Relaxed structures: Mg(0001) on NaF(001) (rock salt structure)

The metal film is strained to fit the substrate, and the learned potential PET-MAD placed it. DFT then relaxed the substrate's upper half and the film's two nearest planes, with the rest of the film rigid.

The interface (40 F, 48 Mg and 40 Na atoms), relaxed in r2SCAN+rVV10:
128
Lattice="-6.4639 6.4639 0 -9.6958 -6.4639 0 0 0 29.1486" pbc="T T F"
F -8.078 -4.851 5.5
Na -9.695 -3.235 5.533
Na -6.463 -3.235 5.533
F -11.31 -1.619 5.5
F -8.078 -1.619 5.5
F -4.846 -1.619 5.5
Na -12.927 -0.004 5.533
Na -9.695 -0.004 5.533
Na -6.463 -0.004 5.533
Na -3.231 -0.004 5.533
F -11.31 1.613 5.5
F -8.078 1.613 5.5
F -4.846 1.613 5.5
F -1.614 1.613 5.5
Na -9.695 3.228 5.533
Na -6.463 3.228 5.533
Na -3.231 3.228 5.533
F -8.078 4.845 5.5
F -4.846 4.845 5.5
Na -6.463 6.46 5.533
Na -8.08 -4.848 7.819
F -9.696 -3.232 7.819
F -6.464 -3.232 7.819
Na -11.312 -1.616 7.819
Na -8.08 -1.616 7.819
Na -4.848 -1.616 7.819
F -12.928 0 7.819
F -9.696 0 7.819
F -6.464 0 7.819
F -3.232 0 7.819
F 0 0 7.819
Na -11.312 1.616 7.819
Na -8.08 1.616 7.819
Na -4.848 1.616 7.819
Na -1.616 1.616 7.819
F -9.696 3.232 7.819
F -6.464 3.232 7.819
F -3.232 3.232 7.819
Na -8.08 4.848 7.819
Na -4.848 4.848 7.819
F -8.064 -4.825 10.108
Na -12.904 -3.23 10.088
Na -9.716 -3.233 10.089
Na -6.475 -3.246 10.079
F -11.3 -1.601 10.081
Na -12.918 0 10.088
Na -9.709 0.016 10.107
Na -6.46 -0.001 10.101
Na -3.215 -0.018 10.106
Na -0.006 0.001 10.087
F -1.625 1.601 10.081
F -11.325 1.66 10.132
Na -9.694 3.231 10.122
Na -6.447 3.245 10.077
F -8.061 4.802 10.132
F -4.86 4.826 10.107
F -8.03 -1.607 10.168
F -4.904 -1.621 10.202
F -8.017 1.619 10.201
F -4.892 1.606 10.167
F -9.706 -3.259 12.303
F -12.909 -3.206 12.299
F -9.691 0.007 12.321
F -3.223 -0.014 12.319
F -12.913 0.061 12.3
F -9.687 3.228 12.345
F -6.471 6.404 12.3
Na -11.303 -4.855 12.436
Na -8.167 -4.919 12.412
Na -11.315 -1.611 12.441
Na -14.447 -1.543 12.408
Na -8.216 -1.621 12.46
Na -11.286 1.579 12.523
Na -8.154 1.626 12.545
Na -4.695 1.615 12.461
Na -8.093 4.88 12.516
Na -4.756 -1.633 12.553
F -6.451 0.002 12.946
F -6.638 -3.232 13.018
F -6.26 3.233 13.026
Mg -7.007 -3.266 15.025
Mg -6.436 0.006 14.995
Mg -5.853 3.271 15.026
Mg -14.488 -0.005 15.762
Mg -10.108 -4.247 15.88
Mg -12.421 -2.214 15.932
Mg -9.304 -1.132 15.872
Mg -3.58 1.147 15.933
Mg -4.291 -2.093 16.027
Mg -11.535 1.022 16.042
Mg -8.615 2.111 15.978
Mg -7.798 5.443 16.009
Mg -7.034 -1.53 18.105
Mg -6.262 1.655 18.099
Mg -7.871 -4.676 18.279
Mg -5.52 4.833 18.29
Mg -10.088 -2.584 18.497
Mg -12.314 -0.488 18.527
Mg -9.277 0.563 18.513
Mg -1.111 0.648 18.502
Mg -8.456 3.806 18.524
Mg -4.084 -0.446 18.557
Mg -3.327 2.748 18.554
Mg -11.392 2.769 18.55
Mg -9.841 -4.398 21.053
Mg -6.879 -3.321 21.053
Mg -11.996 -2.244 21.053
Mg -3.916 -2.244 21.053
Mg -9.033 -1.166 21.053
Mg -14.15 -0.089 21.053
Mg -6.071 -0.089 21.053
Mg -11.188 0.988 21.053
Mg -3.108 0.988 21.053
Mg -8.225 2.065 21.053
Mg -5.263 3.143 21.053
Mg -7.417 5.297 21.053
Mg -8.136 -4.757 23.616
Mg -10.29 -2.603 23.616
Mg -7.328 -1.526 23.616
Mg -12.445 -0.448 23.616
Mg -4.365 -0.448 23.616
Mg -9.482 0.629 23.616
Mg -1.402 0.629 23.616
Mg -6.52 1.706 23.616
Mg -11.637 2.784 23.616
Mg -3.557 2.784 23.616
Mg -8.674 3.861 23.616
Mg -5.711 4.938 23.616

The strained film alone (48 Mg atoms), relaxed in r2SCAN+rVV10:
48
Lattice="-6.4639 6.4639 0 -9.6958 -6.4639 0 0 0 29.1486" pbc="T T F"
Mg -6.841 -3.303 15.847
Mg -6.034 -0.072 15.848
Mg -3.067 1.011 15.848
Mg -9.805 -4.376 15.859
Mg -11.967 -2.23 15.857
Mg -3.875 -2.229 15.86
Mg -9.002 -1.156 15.869
Mg -14.121 -0.075 15.863
Mg -11.157 0.993 15.87
Mg -8.199 2.074 15.88
Mg -5.234 3.156 15.852
Mg -7.388 5.316 15.872
Mg -4.152 -0.458 18.439
Mg -11.422 2.776 18.447
Mg -3.348 2.771 18.442
Mg -7.913 -4.763 18.451
Mg -10.077 -2.615 18.463
Mg -7.114 -1.537 18.454
Mg -12.228 -0.46 18.462
Mg -9.269 0.618 18.468
Mg -1.182 0.62 18.46
Mg -6.306 1.694 18.458
Mg -8.457 3.853 18.468
Mg -5.492 4.927 18.455
Mg -9.841 -4.398 21.053
Mg -6.879 -3.321 21.053
Mg -11.996 -2.244 21.053
Mg -3.916 -2.244 21.053
Mg -9.033 -1.166 21.053
Mg -14.15 -0.089 21.053
Mg -6.071 -0.089 21.053
Mg -11.188 0.988 21.053
Mg -3.108 0.988 21.053
Mg -8.225 2.065 21.053
Mg -5.263 3.143 21.053
Mg -7.417 5.297 21.053
Mg -8.136 -4.757 23.616
Mg -10.29 -2.603 23.616
Mg -7.328 -1.526 23.616
Mg -12.445 -0.448 23.616
Mg -4.365 -0.448 23.616
Mg -9.482 0.629 23.616
Mg -1.402 0.629 23.616
Mg -6.52 1.706 23.616
Mg -11.637 2.784 23.616
Mg -3.557 2.784 23.616
Mg -8.674 3.861 23.616
Mg -5.711 4.938 23.616

The substrate's slab alone (40 F and 40 Na atoms), relaxed in r2SCAN+rVV10:
80
Lattice="-6.4639 6.4639 0 -9.6958 -6.4639 0 0 0 29.1486" pbc="T T F"
F -8.078 -4.851 5.5
Na -9.695 -3.235 5.533
Na -6.463 -3.235 5.533
F -11.31 -1.619 5.5
F -8.078 -1.619 5.5
F -4.846 -1.619 5.5
Na -12.927 -0.004 5.533
Na -9.695 -0.004 5.533
Na -6.463 -0.004 5.533
Na -3.231 -0.004 5.533
F -11.31 1.613 5.5
F -8.078 1.613 5.5
F -4.846 1.613 5.5
F -1.614 1.613 5.5
Na -9.695 3.228 5.533
Na -6.463 3.228 5.533
Na -3.231 3.228 5.533
F -8.078 4.845 5.5
F -4.846 4.845 5.5
Na -6.463 6.46 5.533
Na -8.08 -4.848 7.819
F -9.696 -3.232 7.819
F -6.464 -3.232 7.819
Na -11.312 -1.616 7.819
Na -8.08 -1.616 7.819
Na -4.848 -1.616 7.819
F -12.928 0 7.819
F -9.696 0 7.819
F -6.464 0 7.819
F -3.232 0 7.819
F 0 0 7.819
Na -11.312 1.616 7.819
Na -8.08 1.616 7.819
Na -4.848 1.616 7.819
Na -1.616 1.616 7.819
F -9.696 3.232 7.819
F -6.464 3.232 7.819
F -3.232 3.232 7.819
Na -8.08 4.848 7.819
Na -4.848 4.848 7.819
F -8.08 -4.848 10.105
Na -9.696 -3.232 10.105
Na -6.464 -3.232 10.105
F -11.312 -1.616 10.105
F -8.08 -1.616 10.105
F -4.848 -1.616 10.105
Na -12.928 0 10.105
Na -9.696 0 10.105
Na -6.464 0 10.105
Na -3.232 0 10.105
Na 0 0 10.105
F -11.312 1.616 10.105
F -8.08 1.616 10.105
F -4.848 1.616 10.105
F -1.616 1.616 10.105
Na -9.696 3.232 10.105
Na -6.464 3.232 10.105
Na -3.232 3.232 10.105
F -8.08 4.848 10.105
F -4.848 4.848 10.105
Na -8.08 -4.846 12.388
F -9.695 -3.231 12.426
F -6.464 -3.231 12.426
Na -11.312 -1.615 12.388
Na -8.08 -1.615 12.388
Na -4.848 -1.615 12.388
F -12.928 0.001 12.426
F -9.695 0.001 12.426
F -6.464 0.001 12.426
F -3.232 0.001 12.426
F 0 0.001 12.426
Na -11.312 1.617 12.388
Na -8.08 1.617 12.388
Na -4.848 1.617 12.388
Na -1.616 1.617 12.388
F -9.695 3.233 12.426
F -6.464 3.233 12.426
F -3.232 3.233 12.426
Na -8.08 4.849 12.388
Na -4.848 4.849 12.388

The strained film alone (48 Mg atoms), relaxed in r2SCAN+rVV10:
48
Lattice="-6.4639 6.4639 0 -9.6958 -6.4639 0 0 0 29.1486" pbc="T T F"
Mg -10.148 -4.377 14.618
Mg -7.185 -3.299 14.618
Mg -12.302 -2.222 14.618
Mg -4.222 -2.222 14.618
Mg -9.34 -1.145 14.618
Mg -14.457 -0.067 14.618
Mg -6.377 -0.067 14.618
Mg -11.494 1.01 14.618
Mg -3.414 1.01 14.618
Mg -8.532 2.087 14.618
Mg -5.569 3.165 14.618
Mg -7.724 5.319 14.618
Mg -8.193 -4.753 17.233
Mg -10.348 -2.598 17.233
Mg -7.385 -1.521 17.233
Mg -12.503 -0.443 17.233
Mg -4.423 -0.443 17.233
Mg -9.54 0.634 17.233
Mg -1.46 0.634 17.233
Mg -6.577 1.711 17.233
Mg -11.695 2.789 17.233
Mg -3.615 2.789 17.233
Mg -8.732 3.866 17.233
Mg -5.769 4.943 17.233
Mg -10.097 -4.385 19.846
Mg -7.134 -3.308 19.846
Mg -12.251 -2.231 19.846
Mg -4.171 -2.231 19.846
Mg -9.288 -1.153 19.846
Mg -14.406 -0.076 19.846
Mg -6.326 -0.076 19.846
Mg -11.443 1.001 19.846
Mg -3.363 1.001 19.846
Mg -8.481 2.079 19.846
Mg -5.518 3.156 19.846
Mg -7.673 5.311 19.846
Mg -8.391 -4.744 22.408
Mg -10.545 -2.59 22.408
Mg -7.583 -1.512 22.408
Mg -12.7 -0.435 22.408
Mg -4.62 -0.435 22.408
Mg -9.737 0.642 22.408
Mg -1.658 0.642 22.408
Mg -6.775 1.72 22.408
Mg -11.892 2.797 22.408
Mg -3.812 2.797 22.408
Mg -8.929 3.874 22.408
Mg -5.967 4.952 22.408
